Relaxed structures from a DFT study of BI adsorbed on Mo(110)

They can include metastable forms and reference structures, such as a clean host or a free molecule. Learned potentials proposed many of the starting structures, and made any amorphous part.

A slab (BIMo64), relaxed in rev-vdW-DF2 with the first 32 atoms held:
66
Lattice="10.9074 0 0 -3.6358 10.2836 0 0 0 22.5" pbc="T T F"
Mo 0 0 6
Mo 2.727 0 6
Mo 5.454 0 6
Mo 8.181 0 6
Mo -0.909 2.571 6
Mo 1.818 2.571 6
Mo 4.545 2.571 6
Mo 7.272 2.571 6
Mo -1.818 5.142 6
Mo 0.909 5.142 6
Mo 3.636 5.142 6
Mo 6.363 5.142 6
Mo -2.727 7.713 6
Mo 0 7.713 6
Mo 2.727 7.713 6
Mo 5.454 7.713 6
Mo 0.909 1.285 8.226
Mo 3.636 1.285 8.226
Mo 6.363 1.285 8.226
Mo 9.089 1.285 8.226
Mo 0 3.856 8.226
Mo 2.727 3.856 8.226
Mo 5.454 3.856 8.226
Mo 8.181 3.856 8.226
Mo -0.909 6.427 8.226
Mo 1.818 6.427 8.226
Mo 4.545 6.427 8.226
Mo 7.272 6.427 8.226
Mo -1.818 8.998 8.226
Mo 0.909 8.998 8.226
Mo 3.636 8.998 8.226
Mo 6.363 8.998 8.226
Mo 7.272 2.574 10.441
Mo 0.92 5.142 10.45
Mo -1.795 5.181 10.418
Mo 1.782 10.249 10.418
Mo -0.923 10.27 10.449
Mo 8.174 0 10.472
Mo 10.892 0.014 10.478
Mo -0.91 2.582 10.464
Mo 1.827 2.564 10.473
Mo 4.55 2.564 10.499
Mo 3.663 5.125 10.489
Mo 6.382 5.144 10.466
Mo 0 7.712 10.455
Mo 2.732 7.7 10.455
Mo 5.455 7.71 10.461
Mo 8.171 7.724 10.465
Mo 6.33 1.145 12.596
Mo 0.873 1.29 12.593
Mo 0.033 3.853 12.607
Mo 2.644 3.92 12.631
Mo 8.248 3.955 12.595
Mo -0.903 6.438 12.578
Mo 1.816 6.441 12.607
Mo 4.558 6.424 12.596
Mo 7.246 6.462 12.613
Mo -1.817 8.995 12.599
Mo 0.896 8.997 12.59
Mo 3.664 8.955 12.608
Mo 6.357 9.006 12.611
Mo 3.652 1.254 12.653
Mo 9.045 1.321 12.696
Mo 5.574 3.776 12.75
B 7.354 2.517 13.81
I 3.846 2.972 14.932

A slab (BIMo64), relaxed in rev-vdW-DF2 with the first 32 atoms held:
66
Lattice="10.9074 0 0 -3.6358 10.2836 0 0 0 22.5" pbc="T T F"
Mo 0 0 6
Mo 2.727 0 6
Mo 5.454 0 6
Mo 8.181 0 6
Mo -0.909 2.571 6
Mo 1.818 2.571 6
Mo 4.545 2.571 6
Mo 7.272 2.571 6
Mo -1.818 5.142 6
Mo 0.909 5.142 6
Mo 3.636 5.142 6
Mo 6.363 5.142 6
Mo -2.727 7.713 6
Mo 0 7.713 6
Mo 2.727 7.713 6
Mo 5.454 7.713 6
Mo 0.909 1.285 8.226
Mo 3.636 1.285 8.226
Mo 6.363 1.285 8.226
Mo 9.089 1.285 8.226
Mo 0 3.856 8.226
Mo 2.727 3.856 8.226
Mo 5.454 3.856 8.226
Mo 8.181 3.856 8.226
Mo -0.909 6.427 8.226
Mo 1.818 6.427 8.226
Mo 4.545 6.427 8.226
Mo 7.272 6.427 8.226
Mo -1.818 8.998 8.226
Mo 0.909 8.998 8.226
Mo 3.636 8.998 8.226
Mo 6.363 8.998 8.226
Mo -0.003 0.011 10.449
Mo 4.525 2.525 10.419
Mo 6.366 5.142 10.442
Mo -2.698 7.748 10.417
Mo 1.81 10.266 10.449
Mo 2.726 0 10.455
Mo 8.171 0.006 10.473
Mo 1.805 2.571 10.455
Mo 7.263 2.574 10.499
Mo 9.973 2.591 10.49
Mo 0.907 5.142 10.461
Mo 3.638 5.135 10.472
Mo -1.823 5.161 10.466
Mo 0.013 7.708 10.465
Mo 2.746 7.703 10.478
Mo 5.465 7.715 10.464
Mo 9.18 1.226 12.631
Mo 0.922 1.288 12.607
Mo 3.639 1.273 12.59
Mo 5.33 3.776 12.598
Mo -0.007 3.868 12.596
Mo 2.676 3.868 12.607
Mo -0.867 6.414 12.612
Mo 1.828 6.424 12.611
Mo 7.344 6.527 12.596
Mo -1.81 9.009 12.577
Mo 0.907 8.997 12.599
Mo 3.652 8.965 12.592
Mo 6.349 9.029 12.607
Mo 6.326 1.29 12.652
Mo 8.063 3.945 12.75
Mo 4.594 6.397 12.695
B 6.285 5.201 13.808
I 7.883 2.045 14.93

A slab (BIMo64), relaxed in rev-vdW-DF2 with the first 32 atoms held:
66
Lattice="10.9074 0 0 -3.6358 10.2836 0 0 0 22.5" pbc="T T F"
Mo 0 0 6
Mo 2.727 0 6
Mo 5.454 0 6
Mo 8.181 0 6
Mo -0.909 2.571 6
Mo 1.818 2.571 6
Mo 4.545 2.571 6
Mo 7.272 2.571 6
Mo -1.818 5.142 6
Mo 0.909 5.142 6
Mo 3.636 5.142 6
Mo 6.363 5.142 6
Mo -2.727 7.713 6
Mo 0 7.713 6
Mo 2.727 7.713 6
Mo 5.454 7.713 6
Mo 0.909 1.285 8.226
Mo 3.636 1.285 8.226
Mo 6.363 1.285 8.226
Mo 9.089 1.285 8.226
Mo 0 3.856 8.226
Mo 2.727 3.856 8.226
Mo 5.454 3.856 8.226
Mo 8.181 3.856 8.226
Mo -0.909 6.427 8.226
Mo 1.818 6.427 8.226
Mo 4.545 6.427 8.226
Mo 7.272 6.427 8.226
Mo -1.818 8.998 8.226
Mo 0.909 8.998 8.226
Mo 3.636 8.998 8.226
Mo 6.363 8.998 8.226
Mo 7.275 2.576 10.438
Mo -1.794 5.175 10.423
Mo 1.8 10.259 10.447
Mo 2.715 0.004 10.464
Mo 8.167 0.009 10.476
Mo 10.894 0.011 10.469
Mo 1.823 2.571 10.457
Mo 4.558 2.562 10.476
Mo 9.995 2.575 10.479
Mo 0.918 5.138 10.464
Mo 3.651 5.133 10.469
Mo 6.368 5.14 10.479
Mo 0.005 7.72 10.466
Mo 2.734 7.702 10.465
Mo 5.452 7.717 10.457
Mo 8.173 7.72 10.464
Mo 6.299 1.196 12.641
Mo 0.901 1.289 12.607
Mo 3.577 1.29 12.605
Mo 0.03 3.851 12.604
Mo 2.756 3.851 12.6
Mo 8.228 3.923 12.627
Mo -0.913 6.422 12.589
Mo 1.817 6.418 12.601
Mo 4.551 6.42 12.607
Mo 7.257 6.454 12.604
Mo 3.66 8.945 12.605
Mo -1.826 8.994 12.6
Mo 0.887 8.968 12.575
Mo 6.348 9.024 12.6
Mo 9.059 1.331 12.652
Mo 5.507 3.841 12.652
B 7.29 2.595 13.964
I 6.396 1.312 15.552
